Relaxed surfaces of In3O4F (P-3)

Miller indices refer to the conventional cell with roughly a = 5.5 Å, c = 24.4 Å. A slab's termination, or an adsorbate's site, needn't be the most stable one. Unless it was free, the lattice is the bulk crystal's, which may come from another functional.

A (0001) slab (6 F, 18 In and 24 O atoms), relaxed in r2SCAN+rVV10:
48
Lattice="5.556 0 0 -2.778 4.8116 0 0 0 35.8137" pbc="T T F"
F -0.739 1.469 7.286
F 1.876 3.437 7.286
F -1.136 4.717 7.286
In 0 3.208 8.091
In 0 0 8.66
O 0.811 1.764 9.568
O -1.656 3.227 9.568
O 0.845 4.632 9.568
In 2.778 1.604 10.369
In 0 3.208 11.137
O 1.957 0.183 11.942
O 4.419 1.603 11.942
O 1.958 3.026 11.942
In 0 0 12.772
In 2.778 1.604 13.489
O 0.821 1.426 14.325
O -1.954 3.387 14.325
O 1.132 4.81 14.325
In 0 3.208 15.165
In 0 0 15.875
O -0.823 1.782 16.714
O 1.646 3.208 16.714
O -0.823 4.633 16.714
In 2.778 1.604 17.549
In 0 3.208 18.265
O 3.601 0.178 19.1
O 1.132 1.604 19.1
O 3.601 3.03 19.1
In 0 0 19.939
In 2.778 1.604 20.649
O 1.646 0.002 21.489
O 4.732 1.425 21.489
O 1.957 3.385 21.489
In 0 3.208 22.324
In 0 0 23.042
O 0.82 1.786 23.872
O -1.641 3.209 23.872
O 0.821 4.629 23.872
In 2.778 1.604 24.676
In 0 3.208 25.445
O 1.933 0.179 26.246
O 4.434 1.584 26.246
O 1.967 3.048 26.246
In 0 0 27.154
In 2.778 1.604 27.723
F 3.914 0.094 28.527
F 0.902 1.375 28.527
F 3.517 3.343 28.527

A (0001) slab (12 F, 36 In and 48 O atoms), relaxed in r2SCAN+rVV10 with the first 50 atoms held:
96
Lattice="5.556 0 0 -2.778 4.8116 0 0 0 59.5882" pbc="T T F"
In 2.778 1.604 17.547
In 0 3.208 18.266
O 3.6 0.18 19.12
O 1.134 1.604 19.12
O 3.6 3.028 19.12
In 0 0 19.976
In 2.778 1.604 20.689
O 1.644 0.002 21.547
O 4.733 1.423 21.547
O 1.957 3.387 21.547
In 0 3.208 22.401
In 0 0 23.12
O 0.816 1.788 23.97
O -1.638 3.211 23.97
O 0.821 4.624 23.97
In 2.778 1.604 24.787
In 0 3.208 25.567
O 1.932 0.189 26.374
O 4.427 1.579 26.374
O 1.975 3.044 26.374
In 0 0 27.279
In 2.778 1.604 27.886
F 3.866 0.009 28.644
F 0.853 1.459 28.644
F 3.615 3.344 28.644
F -0.837 1.468 30.945
F 1.925 3.353 30.945
F -1.088 4.802 30.945
In 0 3.208 31.702
In 0 0 32.309
O 0.803 1.768 33.215
O -1.649 3.233 33.215
O 0.846 4.623 33.215
In 2.778 1.604 34.021
In 0 3.208 34.801
O 1.957 0.187 35.618
O 4.415 1.601 35.618
O 1.962 3.023 35.618
In 0 0 36.468
In 2.778 1.604 37.187
O 0.82 1.425 38.041
O -1.955 3.389 38.041
O 1.134 4.81 38.041
In 0 3.208 38.899
In 0 0 39.613
O -0.822 1.784 40.469
O 1.644 3.208 40.469
O -0.822 4.631 40.469
In 2.778 1.604 41.322
In 0 3.208 42.041
F -0.739 1.469 7.296
F 1.875 3.437 7.296
F -1.137 4.717 7.296
In 0 3.208 8.1
In 0 0 8.667
O 0.811 1.763 9.575
O -1.657 3.228 9.575
O 0.846 4.632 9.575
In 2.778 1.604 10.377
In 0 3.208 11.144
O 1.957 0.183 11.948
O 4.419 1.603 11.948
O 1.958 3.025 11.948
In 0 0 12.778
In 2.778 1.604 13.495
O 0.822 1.426 14.331
O -1.954 3.387 14.331
O 1.133 4.81 14.331
In 0 3.208 15.169
In 0 0 15.882
O -0.823 1.783 16.717
O 1.645 3.207 16.717
O -0.822 4.633 16.717
O 3.6 0.179 42.871
O 1.133 1.604 42.871
O 3.601 3.028 42.871
In 0 0 43.706
In 2.778 1.604 44.419
O 1.645 0.001 45.257
O 4.732 1.424 45.257
O 1.956 3.386 45.257
In 0 3.208 46.093
In 0 0 46.81
O 0.82 1.786 47.64
O -1.641 3.208 47.64
O 0.821 4.629 47.64
In 2.778 1.604 48.444
In 0 3.208 49.211
O 1.932 0.179 50.014
O 4.435 1.584 50.014
O 1.967 3.049 50.014
In 0 0 50.921
In 2.778 1.604 51.488
F 3.914 0.094 52.293
F 0.903 1.374 52.293
F 3.517 3.343 52.293
